Relaxed structures: I4mm BaSrTi2O6(110) [perovskite (100)] on Pbam Bi2Al4O9(001)

2 cells of BaSrTi2O6(110) on 1 of Bi2Al4O9(001), with [1-10] along [100]; the film is strained by +2.2% and −2.4% in the plane and +0.5% along its normal. The learned potential PET-MAD placed the film on the substrate, for up to three pairs of terminations. DFT then relaxed up to 6 Å on each side of the interface, with the rest of the substrate held and the rest of the film rigid, and the same atoms of each slab alone.

The interface (32 Al, 10 Ba, 16 Bi, 132 O, 10 Sr and 20 Ti atoms), relaxed in r2SCAN+rVV10:
220
Lattice="7.6954 0 0 0 8.1016 0 0 0 56" pbc="T T F"
O 4.895 3.66 6.869
O 6.647 7.711 6.869
Bi 4.872 1.595 6.99
Bi 6.675 5.645 6.994
O 6.567 1.714 8.291
O 3.259 2.251 8.258
O 4.977 5.763 8.291
O 0.592 6.307 8.257
Al 7.449 0.026 8.432
Al 4.092 4.074 8.431
O 1 0.72 9.563
O 2.845 4.769 9.561
Al 2.677 1.298 9.652
Al 1.171 5.353 9.651
Al 6.632 2.748 9.758
O 5.025 3.432 9.827
Al 4.911 6.797 9.759
O 6.516 7.486 9.827
O 0.109 4.003 9.896
O 3.732 8.045 9.901
Al 0.004 0.007 11.088
O 2.818 2.42 11.054
Al 3.842 4.057 11.088
O 1.028 6.472 11.055
O 6.767 1.679 11.168
O 4.777 5.726 11.167
O 1.102 0.554 12.543
Bi 5.132 1.337 12.543
Bi 1.285 2.713 12.543
O 4.949 3.496 12.543
O 2.746 4.605 12.543
Bi 6.411 5.388 12.543
Bi 2.563 6.764 12.543
O 6.594 7.547 12.543
Al 0 0 14.02
O 6.722 1.67 13.964
O 2.874 2.381 13.964
Al 3.848 4.051 14.02
O 4.821 5.721 13.964
O 0.974 6.432 13.964
O 3.848 0 15.381
O 1.058 0.706 15.381
Al 2.703 1.313 15.381
Al 6.551 2.737 15.381
O 4.905 3.345 15.381
O 0 4.051 15.381
O 2.79 4.757 15.381
Al 1.145 5.364 15.381
Al 4.992 6.788 15.381
O 6.638 7.396 15.381
Al 0 0 16.742
Al 3.848 4.051 16.742
O 6.722 1.67 16.799
O 2.874 2.381 16.799
O 4.821 5.721 16.799
O 0.974 6.432 16.799
O 1.102 0.554 18.219
Bi 5.132 1.337 18.219
Bi 1.285 2.713 18.219
O 4.949 3.496 18.219
O 2.746 4.605 18.219
Bi 6.411 5.388 18.219
Bi 2.563 6.764 18.219
O 6.594 7.547 18.219
O 6.722 1.67 19.64
O 2.874 2.381 19.64
O 4.821 5.721 19.64
O 0.974 6.432 19.64
Al 0 0 19.697
Al 3.848 4.051 19.697
O 3.848 0 21.058
O 1.058 0.706 21.058
Al 2.703 1.313 21.058
Al 6.551 2.737 21.058
O 4.905 3.345 21.058
O 0 4.051 21.058
O 2.79 4.757 21.058
Al 1.145 5.364 21.058
Al 4.992 6.788 21.058
O 6.638 7.396 21.058
Al 0 0 22.419
Al 3.848 4.051 22.419
O 6.722 1.67 22.475
O 2.874 2.381 22.475
O 4.821 5.721 22.475
O 0.974 6.432 22.475
O 1.09 0.532 23.887
Bi 5.124 1.332 23.872
O 4.97 3.492 23.896
O 2.756 4.582 23.886
Bi 6.418 5.383 23.873
O 6.571 7.544 23.895
Bi 1.334 2.671 23.951
Bi 2.513 6.721 23.951
O 2.978 2.325 25.3
O 0.871 6.376 25.302
O 6.648 1.633 25.369
Al 3.878 4.043 25.363
O 4.895 5.684 25.372
Al 7.663 8.093 25.362
O 1.154 0.712 26.605
O 2.693 4.763 26.607
Al 2.806 1.325 26.782
Al 6.472 2.647 26.845
O 4.854 3.332 26.819
Al 1.04 5.375 26.782
Al 5.069 6.698 26.847
O 6.688 7.383 26.82
O 7.692 3.952 26.898
O 3.849 8.004 26.899
Al 0.208 0.059 28.015
Al 3.639 4.109 28.016
O 2.78 2.486 28.138
O 1.067 6.538 28.136
O 6.87 1.583 28.227
O 4.671 5.633 28.228
Bi 0.863 2.859 29.168
Bi 2.984 6.909 29.171
O 1.331 0.656 29.442
O 2.516 4.707 29.442
O 3.789 0.658 31.223
O 0.056 4.708 31.221
O 1.881 2.704 31.341
O 1.962 6.755 31.343
Ti 1.899 0.842 31.355
O 5.764 2.727 31.378
Ti 1.94 4.892 31.355
O 5.776 6.778 31.375
Ti 5.766 0.926 31.488
Ti 5.77 4.979 31.488
O 7.609 0.802 31.573
O 3.931 4.854 31.573
Sr 0.017 2.88 33.243
Sr 3.823 6.931 33.244
O 1.972 0.727 33.314
O 5.623 0.74 33.333
Ba 3.832 2.849 33.289
O 1.871 4.775 33.312
O 5.917 4.795 33.333
Ba 0.01 6.9 33.29
O 3.838 0.721 35.33
O 7.681 0.719 35.283
Ti 1.927 0.88 35.293
Ti 5.755 0.889 35.329
O 1.925 2.722 35.301
O 5.761 2.727 35.302
O 0.007 4.771 35.329
O 3.86 4.77 35.282
Ti 1.912 4.932 35.293
Ti 5.779 4.939 35.329
O 1.921 6.773 35.293
O 5.78 6.777 35.31
O 1.93 0.737 37.27
O 5.763 0.75 37.27
Ba 7.691 2.84 37.27
Sr 3.842 2.876 37.269
O 1.915 4.801 37.27
O 5.777 4.788 37.27
Ba 3.843 6.89 37.27
Sr 7.69 6.927 37.269
O 0.003 0.704 39.225
Ti 1.914 0.878 39.249
O 1.938 2.716 39.243
O 3.851 4.755 39.225
Ti 5.762 4.928 39.249
O 5.786 6.767 39.243
O 3.851 0.7 39.278
Ti 5.762 0.878 39.251
O 5.783 2.716 39.26
O 0.003 4.751 39.278
Ti 1.914 4.928 39.251
O 1.935 6.767 39.26
O 5.777 0.737 41.233
O 1.915 0.75 41.233
Ba 3.843 2.84 41.233
Sr 7.69 2.876 41.233
O 1.93 4.788 41.233
O 5.763 4.801 41.233
Sr 3.842 6.927 41.233
Ba 7.691 6.89 41.233
O 0.003 0.7 43.242
O 3.851 0.704 43.189
Ti 1.914 0.878 43.214
Ti 5.762 0.878 43.213
O 1.935 2.716 43.224
O 5.786 2.716 43.207
O 0.003 4.755 43.189
O 3.851 4.751 43.242
Ti 1.914 4.928 43.213
Ti 5.762 4.928 43.214
O 1.938 6.767 43.207
O 5.783 6.767 43.224
O 1.91 0.733 45.178
O 5.784 0.743 45.177
Ba 7.694 2.84 45.154
Sr 3.843 2.89 45.162
O 1.937 4.793 45.177
O 5.758 4.784 45.178
Ba 3.846 6.891 45.154
Sr 7.691 6.941 45.162
O 3.847 0.71 47.148
O 7.695 4.76 47.148
O 0 0.767 47.196
Ti 1.925 0.862 47.207
Ti 5.762 0.863 47.207
O 1.959 2.752 47.188
O 5.736 2.752 47.193
O 3.847 4.818 47.196
Ti 1.915 4.914 47.207
Ti 5.773 4.913 47.207
O 1.889 6.803 47.193
O 5.807 6.803 47.188
Sr 0 2.889 48.847
Sr 3.848 6.94 48.847
O 1.969 0.73 49.108
O 5.725 0.727 49.108
Ba 3.846 2.854 49.132
O 1.877 4.778 49.108
O 5.816 4.781 49.108
Ba 7.694 6.905 49.132

The strained slab of I4mm BaSrTi2O6(110) [perovskite (100)] alone (10 Ba, 60 O, 10 Sr and 20 Ti atoms), relaxed in r2SCAN+rVV10:
100
Lattice="7.6954 0 0 0 8.1016 0 0 0 32" pbc="T T F"
O 7.694 0.649 7.069
O 3.847 0.703 7.129
O 3.847 4.699 7.069
O 7.694 4.754 7.13
O 1.858 2.671 7.224
O 5.833 2.671 7.226
O 1.985 6.722 7.226
O 5.706 6.722 7.224
Ti 1.905 0.89 7.265
Ti 5.781 0.889 7.265
Ti 1.933 4.94 7.266
Ti 5.752 4.941 7.265
Sr 7.692 2.895 9.004
Sr 3.844 6.946 9.005
O 1.906 0.738 9.128
O 5.784 0.736 9.128
Ba 3.844 2.827 9.062
O 1.936 4.786 9.128
O 5.754 4.789 9.128
Ba 7.692 6.878 9.062
O 3.845 0.686 11.071
O 7.692 0.703 11.139
Ti 1.92 0.881 11.127
Ti 5.769 0.882 11.126
O 1.939 2.712 11.125
O 5.752 2.713 11.117
O 7.693 4.737 11.071
O 3.845 4.753 11.139
Ti 1.921 4.933 11.126
Ti 5.768 4.931 11.127
O 1.905 6.764 11.117
O 5.787 6.763 11.125
O 1.929 0.738 13.079
O 5.762 0.751 13.079
Ba 7.69 2.84 13.079
Sr 3.842 2.877 13.078
O 1.915 4.802 13.079
O 5.777 4.789 13.079
Ba 3.843 6.891 13.079
Sr 7.689 6.928 13.078
O 0.003 0.704 15.034
O 3.851 4.755 15.034
O 3.85 0.701 15.087
Ti 1.913 0.878 15.058
Ti 5.761 0.878 15.059
O 1.937 2.717 15.052
O 5.782 2.717 15.069
O 0.003 4.752 15.087
Ti 1.913 4.929 15.059
Ti 5.761 4.929 15.058
O 1.934 6.768 15.069
O 5.785 6.768 15.052
O 5.777 0.738 17.042
O 1.915 0.751 17.042
Ba 3.843 2.84 17.042
Sr 7.689 2.877 17.041
O 1.929 4.789 17.042
O 5.762 4.802 17.042
Sr 3.842 6.928 17.041
Ba 7.69 6.891 17.042
O 3.851 0.704 18.997
Ti 1.913 0.878 19.023
Ti 5.761 0.878 19.021
O 1.934 2.717 19.032
O 5.785 2.717 19.016
O 0.003 4.755 18.997
Ti 1.913 4.929 19.021
Ti 5.761 4.929 19.023
O 1.937 6.768 19.016
O 5.782 6.768 19.032
O 0.003 0.701 19.05
O 3.85 4.752 19.05
O 1.91 0.734 20.986
O 5.784 0.743 20.986
Ba 7.693 2.841 20.963
Sr 3.843 2.891 20.971
O 1.936 4.794 20.986
O 5.758 4.785 20.986
Ba 3.845 6.892 20.963
Sr 7.691 6.941 20.971
O 3.846 0.71 22.957
O 7.694 0.768 23.005
Ti 1.924 0.863 23.015
Ti 5.762 0.864 23.016
O 1.958 2.752 22.997
O 5.736 2.753 23.002
O 3.847 4.819 23.005
O 7.694 4.761 22.957
Ti 1.914 4.914 23.016
Ti 5.772 4.913 23.015
O 1.888 6.804 23.002
O 5.806 6.803 22.997
Sr -0.001 2.889 24.655
Sr 3.847 6.94 24.655
O 1.968 0.731 24.917
O 5.724 0.728 24.917
Ba 3.846 2.855 24.941
O 1.877 4.779 24.917
O 5.816 4.782 24.917
Ba 7.693 6.906 24.941

The interface (32 Al, 10 Ba, 16 Bi, 132 O, 10 Sr and 20 Ti atoms), relaxed in r2SCAN+rVV10:
220
Lattice="7.6954 0 0 0 8.1016 0 0 0 56" pbc="T T F"
O 4.895 3.66 6.752
O 6.647 7.711 6.752
Bi 4.872 1.595 6.873
Bi 6.675 5.645 6.877
O 3.259 2.251 8.14
O 0.592 6.307 8.14
O 6.567 1.714 8.174
O 4.977 5.763 8.174
Al 7.449 0.026 8.315
Al 4.092 4.074 8.314
O 1 0.72 9.446
O 2.845 4.769 9.444
Al 2.677 1.298 9.534
Al 1.171 5.353 9.534
Al 6.632 2.748 9.641
Al 4.911 6.797 9.642
O 5.025 3.432 9.71
O 6.516 7.486 9.71
O 0.109 4.003 9.778
O 3.732 8.045 9.784
O 2.818 2.42 10.937
O 1.028 6.472 10.938
Al 0.004 0.007 10.971
Al 3.842 4.057 10.971
O 4.777 5.726 11.05
O 6.767 1.679 11.05
O 1.102 0.554 12.426
Bi 5.132 1.337 12.426
Bi 1.285 2.713 12.426
O 4.949 3.496 12.426
O 2.746 4.605 12.426
Bi 6.411 5.388 12.426
Bi 2.563 6.764 12.426
O 6.594 7.547 12.426
O 6.722 1.67 13.846
O 2.874 2.381 13.846
O 4.821 5.721 13.846
O 0.974 6.432 13.846
Al 0 0 13.903
Al 3.848 4.051 13.903
O 3.848 0 15.264
O 1.058 0.706 15.264
Al 2.703 1.313 15.264
Al 6.551 2.737 15.264
O 4.905 3.345 15.264
O 0 4.051 15.264
O 2.79 4.757 15.264
Al 1.145 5.364 15.264
Al 4.992 6.788 15.264
O 6.638 7.396 15.264
Al 0 0 16.625
Al 3.848 4.051 16.625
O 6.722 1.67 16.681
O 2.874 2.381 16.681
O 4.821 5.721 16.681
O 0.974 6.432 16.681
O 1.102 0.554 18.102
Bi 5.132 1.337 18.102
Bi 1.285 2.713 18.102
O 4.949 3.496 18.102
O 2.746 4.605 18.102
Bi 6.411 5.388 18.102
Bi 2.563 6.764 18.102
O 6.594 7.547 18.102
O 6.722 1.67 19.523
O 2.874 2.381 19.523
O 4.821 5.721 19.523
O 0.974 6.432 19.523
Al 0 0 19.579
Al 3.848 4.051 19.579
O 3.848 0 20.941
O 1.058 0.706 20.941
Al 2.703 1.313 20.941
Al 6.551 2.737 20.941
O 4.905 3.345 20.941
O 0 4.051 20.941
O 2.79 4.757 20.941
Al 1.145 5.364 20.941
Al 4.992 6.788 20.941
O 6.638 7.396 20.941
Al 0 0 22.301
Al 3.848 4.051 22.301
O 6.722 1.67 22.358
O 2.874 2.381 22.358
O 4.821 5.721 22.358
O 0.974 6.432 22.358
O 1.095 0.557 23.77
Bi 5.132 1.324 23.769
Bi 1.304 2.708 23.804
O 4.958 3.488 23.777
O 2.753 4.609 23.77
Bi 6.411 5.375 23.77
Bi 2.544 6.758 23.804
O 6.585 7.539 23.777
Al 7.687 0.004 25.231
O 6.675 1.638 25.237
O 2.922 2.374 25.194
Al 3.856 4.055 25.232
O 4.868 5.689 25.237
O 0.926 6.426 25.194
O 1.163 0.692 26.542
O 2.685 4.743 26.542
Al 2.821 1.307 26.616
O 7.665 3.993 26.558
Al 1.027 5.358 26.615
O 3.877 8.043 26.559
Al 6.498 2.691 26.689
O 4.867 3.358 26.669
Al 5.044 6.741 26.689
O 6.676 7.408 26.669
Al 0.098 0.099 27.878
Al 3.749 4.149 27.879
O 6.86 1.679 28.088
O 2.951 2.353 28.099
O 4.683 5.729 28.088
O 0.896 6.403 28.099
Bi 1.112 2.706 29.126
Bi 2.735 6.755 29.126
O 1.042 0.562 29.392
O 2.804 4.613 29.392
Ba 3.921 0.98 31.282
O 1.771 2.66 31.33
Ba 7.612 5.03 31.282
O 2.071 6.71 31.33
O 5.851 2.798 31.442
O 5.685 6.849 31.441
Sr 7.666 0.771 31.63
Sr 3.867 4.821 31.632
O 2.007 0.684 33.308
O 3.824 2.818 33.267
Ti 1.88 2.889 33.341
Ti 5.801 2.9 33.303
O 1.833 4.735 33.305
O 0.017 6.869 33.265
Ti 1.956 6.939 33.34
Ti 5.73 6.952 33.303
O 5.674 0.726 33.363
O 0 2.668 33.404
O 5.862 4.776 33.366
O 3.84 6.719 33.405
Sr 3.863 0.869 35.327
O 1.945 2.748 35.303
O 5.741 2.751 35.347
Sr 7.666 4.919 35.327
O 1.895 6.792 35.302
O 5.796 6.81 35.348
Ba 7.678 0.79 35.352
Ba 3.855 4.841 35.352
O 1.935 0.678 37.29
O 5.78 0.678 37.307
O 0 2.713 37.325
O 3.848 2.716 37.272
Ti 1.911 2.89 37.297
Ti 5.759 2.89 37.296
O 1.932 4.729 37.307
O 5.783 4.729 37.29
O 0.001 6.767 37.272
O 3.848 6.763 37.325
Ti 1.911 6.941 37.296
Ti 5.759 6.941 37.297
Ba 3.84 0.801 39.28
Sr 7.687 0.838 39.279
O 1.927 2.75 39.28
O 5.76 2.763 39.28
Sr 3.839 4.889 39.279
Ba 7.688 4.852 39.28
O 1.912 6.814 39.28
O 5.774 6.801 39.28
O 0.001 2.716 41.235
O 3.848 6.767 41.235
O 1.932 0.678 41.27
O 5.783 0.678 41.254
O 3.848 2.713 41.288
Ti 1.911 2.89 41.259
Ti 5.759 2.89 41.261
O 1.935 4.729 41.254
O 5.78 4.729 41.27
O 0 6.763 41.288
Ti 1.911 6.941 41.261
Ti 5.759 6.941 41.259
Sr 3.839 0.838 43.242
Ba 7.688 0.801 43.243
O 5.774 2.75 43.243
O 1.912 2.763 43.243
Ba 3.84 4.852 43.243
Sr 7.687 4.889 43.242
O 1.927 6.801 43.243
O 5.76 6.814 43.243
O 1.936 0.667 45.199
O 5.755 0.668 45.208
O 3.845 2.703 45.184
Ti 1.913 2.893 45.194
Ti 5.76 2.891 45.193
O 1.907 4.718 45.208
O 5.783 4.718 45.199
O 7.692 6.754 45.184
Ti 1.913 6.942 45.193
Ti 5.76 6.943 45.194
O 7.693 2.693 45.252
O 3.845 6.743 45.252
O 1.935 2.745 47.189
O 5.752 2.75 47.189
O 1.904 6.801 47.189
O 5.783 6.795 47.189
Ba 3.842 0.794 47.255
Sr 7.689 0.855 47.307
Ba 7.69 4.845 47.255
Sr 3.841 4.906 47.307
O 1.854 0.633 49.104
O 5.834 0.633 49.101
Ti 1.931 2.902 49.054
Ti 5.75 2.903 49.055
O 1.987 4.683 49.101
O 5.701 4.684 49.104
Ti 1.903 6.954 49.055
Ti 5.778 6.953 49.054
O 7.693 2.719 49.207
O 3.845 6.77 49.207
O 3.845 2.656 49.26
O 7.693 6.706 49.26

The strained slab of I4mm BaSrTi2O6(110) [perovskite (100)] alone (10 Ba, 60 O, 10 Sr and 20 Ti atoms), relaxed in r2SCAN+rVV10:
100
Lattice="7.6954 0 0 0 8.1016 0 0 0 32" pbc="T T F"
Ba 3.843 0.826 7.056
O 1.873 2.753 7.079
O 5.814 2.756 7.079
Ba 7.69 4.878 7.056
O 1.966 6.806 7.079
O 5.721 6.804 7.079
Sr 7.692 0.861 7.342
Sr 3.843 4.911 7.342
O 1.962 0.726 9.009
O 5.726 0.726 9.005
O 7.691 2.733 9.042
O 3.843 2.802 8.994
Ti 1.913 2.886 8.984
Ti 5.772 2.885 8.984
O 1.878 4.777 9.005
O 5.81 4.777 9.009
O 3.844 6.784 9.042
Ti 1.924 6.936 8.985
Ti 5.76 6.937 8.984
O 7.691 6.853 8.994
Ba 7.69 0.808 11.039
Sr 3.84 0.862 11.028
O 1.932 2.767 11.01
O 5.755 2.758 11.009
Ba 3.842 4.858 11.039
Sr 7.688 4.913 11.028
O 1.908 6.809 11.009
O 5.78 6.818 11.01
O 1.935 0.689 12.971
O 5.779 0.689 12.988
O 0 2.723 13.006
O 3.848 2.727 12.953
Ti 1.911 2.901 12.978
Ti 5.758 2.901 12.977
O 1.932 4.74 12.988
O 5.782 4.74 12.971
O 0 6.778 12.953
O 3.848 6.774 13.006
Ti 1.911 6.952 12.977
Ti 5.758 6.952 12.978
Ba 3.84 0.812 14.96
Sr 7.687 0.849 14.96
O 1.926 2.761 14.96
O 5.76 2.773 14.961
Sr 3.839 4.9 14.96
Ba 7.688 4.863 14.96
O 1.912 6.824 14.961
O 5.774 6.811 14.96
O 5.782 0.689 16.934
O 0 2.727 16.916
Ti 1.911 2.901 16.94
Ti 5.758 2.901 16.941
O 1.935 4.74 16.934
O 3.848 6.778 16.916
Ti 1.911 6.952 16.941
Ti 5.758 6.952 16.94
O 1.932 0.689 16.951
O 3.848 2.723 16.969
O 5.779 4.74 16.951
O 0 6.774 16.969
Sr 3.839 0.849 18.923
Ba 7.688 0.812 18.924
O 1.912 2.773 18.924
O 5.774 2.761 18.924
Ba 3.84 4.863 18.924
Sr 7.687 4.9 18.923
O 1.926 6.811 18.924
O 5.76 6.824 18.924
O 1.935 0.678 20.88
O 5.755 0.678 20.888
O 3.844 2.713 20.864
O 7.692 2.703 20.932
Ti 1.912 2.903 20.874
Ti 5.76 2.902 20.874
O 1.907 4.729 20.888
O 5.783 4.729 20.88
O 3.845 6.754 20.932
O 7.692 6.764 20.864
Ti 1.912 6.953 20.874
Ti 5.76 6.954 20.874
Ba 3.842 0.805 22.936
O 1.934 2.755 22.87
O 5.752 2.761 22.87
Ba 7.69 4.856 22.936
O 1.904 6.812 22.87
O 5.782 6.806 22.87
Sr 7.688 0.866 22.987
Sr 3.84 4.916 22.987
Ti 1.93 2.913 24.735
Ti 5.75 2.914 24.735
Ti 1.902 6.965 24.735
Ti 5.778 6.964 24.735
O 1.853 0.644 24.785
O 5.834 0.643 24.781
O 1.986 4.694 24.781
O 5.701 4.695 24.785
O 3.845 2.666 24.94
O 7.693 2.729 24.887
O 7.693 6.717 24.94
O 3.845 6.78 24.887
